Relaxed point defects in Cu3Sn (P63/mmc)

Each is one defect in a periodic cell, named by the atoms that it adds and removes. Nearby atoms may have rearranged, and its site needn't be the most stable one. Unless it was free, the lattice is the bulk crystal's, which may come from another functional.

Ag in place of one Cu atom (AgCu35Sn12), relaxed in r2SCAN:
48
Lattice="8.2677 4.7733 0 -8.2677 4.7733 0 2.7559 4.7733 8.5399" pbc="T T T"
Sn -0.068 3.187 1.069
Cu -2.779 3.287 1.068
Ag 2.756 3.275 1.067
Cu -6.981 5.516 1.069
Cu -4.043 5.516 1.066
Cu -1.479 5.514 1.066
Cu 6.99 5.514 1.069
Cu 1.415 5.578 1.067
Cu 4.096 5.578 1.068
Sn -2.688 7.96 1.066
Sn 2.756 7.964 1.067
Cu 0.023 8.061 1.067
Cu -1.477 4.041 3.21
Cu 1.423 4.035 3.246
Cu 4.1 4.029 3.248
Cu 2.756 6.225 3.191
Cu -2.764 6.274 3.201
Cu 8.275 6.267 3.199
Sn -0.009 6.371 3.203
Sn 5.519 6.371 3.211
Cu -1.286 8.808 3.213
Cu 1.275 8.801 3.202
Cu 4.234 8.802 3.201
Sn -5.511 6.319 3.265
Cu -1.459 5.524 5.332
Cu 1.459 5.524 5.343
Cu 4.022 5.509 5.331
Sn 2.749 7.946 5.314
Sn 8.268 7.947 5.337
Cu 0 8.044 5.337
Cu -5.513 8.064 5.339
Cu 5.513 8.064 5.336
Cu -1.272 10.276 5.325
Cu 4.246 10.283 5.344
Sn -2.749 7.946 5.361
Cu 1.272 10.276 5.35
Sn 5.511 6.319 7.41
Cu 4.168 8.802 7.427
Cu 6.845 8.809 7.429
Cu 2.764 6.274 7.474
Sn 0.009 6.371 7.472
Cu -4.234 8.802 7.474
Cu -1.275 8.801 7.473
Cu 1.286 8.808 7.462
Cu 9.745 8.814 7.465
Cu -0.008 11.04 7.475
Cu 5.511 10.999 7.484
Sn 2.748 11.144 7.463
